Relaxed structures from a DFT study of gaseous SeCl4; name: selenium tetrachloride

They can include metastable forms and fragments. An ion may have rearranged or come apart. Learned potentials proposed many of the starting structures.

The neutral form of SeCl4 (4 Cl and 1 Se atoms, singlet), relaxed in ωB97X-D3(BJ):
5
pbc="F F F"
Se 0.429 0.009 -0.311
Cl 0.182 -2.241 -0.735
Cl 0.692 2.26 0.103
Cl 0.3 -0.365 1.775
Cl -1.603 0.337 -0.831

The cation of SeCl4 (4 Cl and 1 Se atoms, charge +1, doublet), relaxed in ωB97X-D3(BJ):
5
pbc="F F F"
Se -0.015 -0.511 -0.231
Cl -0.599 -2.335 0.618
Cl 0.736 2.08 -1.89
Cl 1.479 0.063 1.112
Cl -1.601 0.704 0.391

The anion of SeCl4 (4 Cl and 1 Se atoms, charge -1, doublet), relaxed in ωB97X-D3(BJ):
5
pbc="F F F"
Se 0.203 0.013 -0.218
Cl -0.329 -2.257 -0.336
Cl 0.228 2.251 0.444
Cl 1.612 -0.473 1.58
Cl -1.714 0.466 -1.47
